Relaxed surfaces of Fe5Si (P-3m1)

Miller indices refer to the conventional cell with roughly a = 4.0 Å, c = 4.9 Å. A slab's termination, or an adsorbate's site, needn't be the most stable one. Unless it was free, the lattice is the bulk crystal's, which may come from another functional.

A (01-12) slab (30 Fe and 6 Si atoms, net moment 76.6 μB), relaxed in r2SCAN:
36
Lattice="4.0058 0 0 0 8.5222 0 0 0 24.2892" pbc="T T F"
Fe 0 5.649 7.038
Fe 0 0.012 7.067
Fe 2.003 1.466 7.128
Fe 0 2.844 7.137
Si 2.003 4.28 7.146
Fe 2.003 7.046 7.231
Fe 0 1.379 9.147
Fe 2.003 2.822 9.123
Fe 0 4.284 9.107
Si 0 7.069 9.108
Fe 2.003 8.516 9.093
Fe 2.003 5.65 9.173
Si 2.003 1.389 11.136
Fe 0 2.824 11.112
Fe 0 5.648 11.143
Fe 2.003 7.095 11.112
Fe 2.003 4.199 11.183
Fe 0 8.467 11.153
Fe 0 1.401 13.106
Fe 2.003 5.655 13.136
Fe 2.003 8.474 13.146
Fe 2.003 2.776 13.177
Si 0 4.211 13.153
Fe 0 7.027 13.177
Fe 2.003 4.221 15.142
Fe 0 8.472 15.116
Fe 2.003 1.315 15.182
Fe 0 2.778 15.167
Fe 0 5.606 15.196
Si 2.003 7.053 15.181
Si 0 1.319 17.143
Fe 0 7.076 17.058
Fe 2.003 2.756 17.152
Fe 0 4.134 17.162
Fe 2.003 5.588 17.222
Fe 2.003 8.473 17.252

A (0001) slab (15 Fe and 3 Si atoms, net moment 38.2 μB), relaxed in r2SCAN with the first 6 atoms held:
18
Lattice="4.0058 0 0 -2.0029 3.4691 0 0 0 28.1183" pbc="T T F"
Si 0 0 12.018
Fe 0 2.313 12.886
Fe 2.003 1.156 13.621
Fe 0 0 14.493
Fe 0 2.313 15.365
Fe 2.003 1.156 16.1
Si 0 0 7.281
Fe 0 2.313 7.852
Fe 2.003 1.156 8.592
Fe 0 0 9.608
Fe 0 2.313 10.402
Fe 2.003 1.156 11.149
Si 0 0 17.013
Fe 0 2.313 17.802
Fe 2.003 1.156 18.574
Fe 0 0 19.569
Fe 0 2.313 20.21
Fe 2.003 1.156 21.005

A (11-20) slab (30 Fe and 6 Si atoms, net moment 77.4 μB), relaxed in r2SCAN:
36
Lattice="4.9485 0 0 0 6.9383 0 0 0 24.1546" pbc="T T F"
Fe 1.507 2.253 7.03
Fe 3.442 4.685 7.03
Fe 0 0 7.074
Si 2.474 0 7.081
Fe 3.992 2.281 7.13
Fe 0.956 4.657 7.13
Fe 0 3.469 9.027
Fe 0.855 1.147 9.087
Fe 3.314 1.16 9.087
Si 2.474 3.469 9.055
Fe 1.634 5.779 9.087
Fe 4.094 5.792 9.087
Fe 0 0 11.097
Si 2.474 0 11.074
Fe 1.609 2.313 11.074
Fe 4.079 2.314 11.073
Fe 0.869 4.624 11.073
Fe 3.339 4.625 11.074
Fe 0.869 1.155 13.081
Fe 3.339 1.156 13.081
Fe 0 3.469 13.058
Si 2.474 3.469 13.081
Fe 1.609 5.782 13.081
Fe 4.079 5.783 13.081
Fe 0 0 15.128
Si 2.474 0 15.1
Fe 1.634 2.31 15.068
Fe 4.094 2.322 15.068
Fe 0.855 4.616 15.068
Fe 3.314 4.629 15.068
Fe 0.956 1.188 17.024
Fe 3.992 5.75 17.024
Fe 3.442 1.216 17.124
Fe 0 3.469 17.081
Si 2.474 3.469 17.074
Fe 1.507 5.723 17.124

A (01-11) slab (40 Fe and 8 Si atoms, net moment 103.2 μB), relaxed in r2SCAN:
48
Lattice="4.0058 0 0 0 12.0868 0 0 0 25.5025" pbc="T T F"
Fe 0 0.054 7.248
Fe 2.003 1.491 7.598
Fe 0 7.43 7.652
Fe 2.003 8.777 8.039
Fe 0 2.694 8.109
Si 2.003 4.026 8.507
Si 0 10.011 8.548
Fe 2.003 11.415 8.766
Fe 0 5.281 8.902
Fe 2.003 6.597 9.344
Fe 0 0.636 9.513
Fe 2.003 1.999 9.947
Fe 0 7.98 9.904
Fe 2.003 9.4 10.339
Fe 0 3.373 10.442
Fe 2.003 4.667 10.884
Fe 0 10.681 10.863
Si 2.003 12.022 11.271
Si 0 5.987 11.359
Fe 2.003 7.363 11.739
Fe 0 1.333 11.833
Fe 2.003 2.636 12.328
Fe 0 8.632 12.292
Fe 2.003 10.014 12.713
Fe 0 3.995 12.789
Fe 2.003 5.377 13.211
Fe 0 11.373 13.175
Fe 2.003 0.59 13.67
Fe 0 6.647 13.764
Si 2.003 8.022 14.144
Si 0 1.987 14.231
Fe 2.003 3.328 14.639
Fe 0 9.342 14.619
Fe 2.003 10.636 15.061
Fe 0 4.609 15.163
Fe 2.003 6.029 15.599
Fe 0 12.01 15.556
Fe 2.003 1.286 15.99
Fe 0 7.412 16.158
Fe 2.003 8.728 16.6
Fe 0 2.594 16.737
Si 2.003 3.998 16.954
Si 0 9.983 16.995
Fe 2.003 11.315 17.394
Fe 0 5.232 17.463
Fe 0 0.432 17.905
Fe 2.003 6.579 17.851
Fe 2.003 1.869 18.255

A (10-12) slab (30 Fe and 6 Si atoms, net moment 77.7 μB), relaxed in r2SCAN with the first 14 atoms held:
36
Lattice="4.0058 0 0 0 8.5222 0 0 0 26.2305" pbc="T T F"
Fe 2.003 3.872 11.099
Fe 0 8.136 11.103
Si 2.003 1.486 11.736
Fe 0 5.747 11.736
Fe 0 3.357 12.369
Fe 2.003 7.621 12.373
Fe 0 1.048 13.113
Fe 2.003 5.312 13.117
Fe 2.003 2.922 13.75
Si 0 7.183 13.75
Fe 2.003 0.533 14.383
Fe 0 4.797 14.387
Fe 0 2.487 15.132
Fe 2.003 6.746 15.128
Fe 2.003 1.187 7.163
Fe 0 2.848 7.699
Si 2.003 7.251 7.796
Fe 2.003 4.814 8.243
Fe 0 0.406 8.364
Fe 0 6.567 8.982
Fe 2.003 2.482 9.108
Fe 2.003 0.069 9.761
Si 0 4.273 9.754
Fe 2.003 6.177 10.343
Fe 0 1.922 10.374
Fe 0 0.082 15.761
Si 2.003 4.381 15.777
Fe 2.003 2.02 16.387
Fe 0 6.235 16.402
Fe 0 3.885 17.165
Fe 2.003 8.266 17.162
Si 0 1.519 17.714
Fe 2.003 5.845 17.838
Fe 2.003 3.326 18.364
Fe 0 7.624 18.414
Fe 0 5.297 19.067

A (10-13) slab (70 Fe and 14 Si atoms, net moment 180.9 μB), relaxed in r2SCAN:
84
Lattice="4.0058 0 0 0 23.048 0 0 0 24.5677" pbc="T T F"
Fe 0 0.396 7.258
Fe 2.003 9.085 7.323
Fe 0 20.882 7.381
Fe 2.003 6.68 7.616
Fe 0 18.349 7.647
Si 0 15.881 7.926
Si 2.003 4.232 7.978
Fe 2.003 1.806 8.085
Fe 0 13.469 8.128
Fe 0 10.848 8.314
Fe 0 8.285 8.438
Fe 2.003 22.445 8.425
Fe 2.003 19.897 8.488
Fe 0 5.787 8.775
Fe 2.003 17.401 8.754
Fe 0 3.371 9.027
Fe 2.003 14.943 8.965
Si 2.003 12.49 9.093
Fe 2.003 10.111 9.446
Si 0 1.046 9.529
Fe 0 21.687 9.596
Fe 2.003 7.691 9.803
Fe 0 19.28 9.845
Fe 2.003 5.25 10.108
Fe 0 16.831 10.084
Fe 2.003 2.787 10.344
Fe 0 14.382 10.271
Fe 0 11.92 10.45
Fe 2.003 0.384 10.683
Si 0 9.431 10.685
Si 2.003 20.982 10.823
Fe 0 6.996 10.997
Fe 2.003 18.537 11.023
Fe 2.003 16.111 11.317
Fe 0 4.58 11.365
Fe 2.003 13.642 11.446
Fe 0 2.149 11.667
Fe 2.003 11.193 11.655
Fe 0 22.719 11.845
Fe 2.003 8.777 12.001
Fe 0 20.296 12.072
Si 2.003 6.32 12.284
Si 0 17.844 12.284
Fe 0 15.393 12.496
Fe 2.003 3.864 12.567
Fe 0 12.969 12.722
Fe 2.003 1.447 12.913
Fe 0 10.491 12.901
Fe 2.003 22.047 13.122
Fe 0 8.061 13.202
Fe 2.003 19.578 13.251
Fe 2.003 17.152 13.545
Fe 0 5.645 13.571
Si 2.003 14.707 13.744
Si 0 3.21 13.882
Fe 2.003 12.257 13.885
Fe 0 0.721 14.118
Fe 2.003 9.854 14.224
Fe 0 21.307 14.297
Fe 2.003 7.391 14.46
Fe 0 18.857 14.484
Fe 0 16.409 14.723
Fe 2.003 4.95 14.765
Si 0 11.595 15.039
Fe 0 14.002 14.971
Fe 2.003 2.53 15.122
Si 2.003 0.151 15.475
Fe 0 9.27 15.541
Fe 2.003 20.746 15.603
Fe 0 6.853 15.792
Fe 2.003 18.287 15.814
Fe 0 4.356 16.13
Fe 2.003 13.244 16.143
Fe 2.003 15.792 16.08
Fe 0 1.793 16.254
Fe 0 22.22 16.44
Fe 2.003 10.835 16.483
Si 2.003 8.409 16.59
Si 0 19.808 16.641
Fe 0 17.34 16.921
Fe 2.003 5.961 16.951
Fe 2.003 3.555 17.245
Fe 0 14.807 17.187
Fe 0 12.245 17.31

A (10-14) slab (45 Fe and 9 Si atoms, net moment 116.4 μB), relaxed in r2SCAN:
54
Lattice="4.0058 0 0 0 14.7325 0 0 0 23.5514" pbc="T T F"
Fe 0 1.823 7.144
Fe 0 4.275 7.216
Fe 0 6.8 7.237
Si 0 9.179 7.236
Fe 0 11.603 7.206
Fe 0 14.107 7.157
Si 2.003 5.693 8.1
Fe 2.003 3.278 8.23
Fe 2.003 8.137 8.224
Fe 2.003 10.588 8.226
Fe 2.003 13.078 8.188
Fe 2.003 0.871 8.308
Fe 0 0.051 9.421
Fe 0 4.992 9.445
Si 0 2.521 9.517
Fe 0 7.44 9.481
Fe 0 9.887 9.493
Fe 0 12.346 9.472
Fe 2.003 1.677 10.642
Fe 2.003 4.121 10.578
Fe 2.003 6.576 10.578
Fe 2.003 11.499 10.581
Si 2.003 13.95 10.603
Fe 2.003 9.055 10.66
Fe 0 0.849 11.74
Fe 0 3.324 11.776
Fe 0 5.8 11.812
Fe 0 8.232 11.781
Si 0 10.691 11.776
Fe 0 13.149 11.77
Fe 2.003 4.972 12.91
Si 2.003 7.431 12.948
Fe 2.003 12.326 12.891
Fe 2.003 0.072 12.973
Fe 2.003 2.528 12.974
Fe 2.003 9.882 12.971
Si 0 4.128 14.035
Fe 0 1.656 14.106
Fe 0 6.597 14.13
Fe 0 9.035 14.079
Fe 0 11.494 14.058
Fe 0 13.941 14.071
Fe 2.003 5.777 15.243
Fe 2.003 3.371 15.321
Fe 2.003 10.793 15.326
Fe 2.003 13.244 15.328
Fe 2.003 8.303 15.364
Si 2.003 0.955 15.452
Fe 0 2.373 16.336
Fe 0 9.778 16.345
Si 0 12.203 16.315
Fe 0 14.581 16.314
Fe 0 4.825 16.408
Fe 0 7.274 16.395
